Relaxed point defects in Si2Se (Pmmn)

Each is one defect in a periodic cell, named by the atoms that it adds and removes. Nearby atoms may have rearranged, and its site needn't be the most stable one. Unless it was free, the lattice is the bulk crystal's, which may come from another functional.

One Se vacancy (Se23Si48), relaxed in r2SCAN:
71
Lattice="-11.0262 0 6.4204 -22.0524 0 0 0 -11.6848 -6.4204" pbc="T T T"
Si -20.87 -11.67 -5.824
Si -17.701 -11.671 -5.792
Si -4.351 -11.671 -5.792
Si -1.182 -11.67 -5.824
Si -15.334 -11.662 -5.745
Si -6.718 -11.662 -5.745
Se -24.8 -11.657 -4.116
Se -19.305 -11.657 -4.116
Se -19.305 -7.817 -4.116
Se -2.747 -7.817 -4.116
Se -13.862 -7.747 -3.958
Se -8.19 -7.747 -3.958
Se -11.026 -9.737 -2.401
Se -11.026 -5.761 -2.355
Se -16.685 -9.737 -2.32
Se -5.368 -9.737 -2.32
Se -22.052 -6.038 -2.257
Se -16.574 -5.838 -2.326
Se -5.478 -5.838 -2.326
Si -29.093 -9.737 -0.705
Si -15.012 -9.737 -0.705
Si -12.636 -9.737 -0.726
Si -9.417 -9.737 -0.726
Si -12.614 -5.83 -0.666
Si -9.438 -5.83 -0.666
Si -20.464 -1.959 -0.666
Si -1.588 -1.959 -0.666
Si -25.801 -9.737 -0.627
Si -18.304 -9.737 -0.627
Si -25.974 -5.857 -0.612
Si -23.625 -5.88 -0.564
Si -20.48 -5.88 -0.564
Si -18.131 -5.857 -0.612
Si -14.978 -5.832 -0.648
Si -7.075 -5.832 -0.648
Si -18.101 -1.958 -0.648
Si -3.951 -1.958 -0.648
Si -14.948 -1.933 -0.612
Si -12.599 -1.91 -0.564
Si -9.454 -1.91 -0.564
Si -7.105 -1.933 -0.612
Si -23.359 -9.737 -0.462
Si -20.746 -9.737 -0.462
Si -28.727 -7.804 0.629
Si -15.377 -7.804 0.629
Si -12.208 -7.805 0.597
Si -9.844 -7.805 0.597
Si -26.36 -7.812 0.675
Si -17.745 -7.812 0.675
Si -26.387 -3.899 0.678
Si -23.229 -3.881 0.672
Si -20.876 -3.881 0.672
Si -17.718 -3.899 0.678
Si -15.361 -3.89 0.678
Si -12.203 -3.908 0.672
Si -9.85 -3.908 0.672
Si -6.692 -3.89 0.678
Si -23.231 -7.767 0.852
Si -20.874 -7.767 0.852
Si -12.204 -0.023 0.852
Si -9.848 -0.023 0.852
Se -24.804 -3.86 2.368
Se -19.301 -3.86 2.368
Se -13.778 -3.93 2.368
Se -8.275 -3.93 2.368
Se -13.862 -0.043 2.462
Se -8.19 -0.043 2.462
Se -27.53 -1.951 4.094
Se -16.574 -1.951 4.094
Se -11.026 -2.028 4.065
Se -22.052 -1.751 4.164
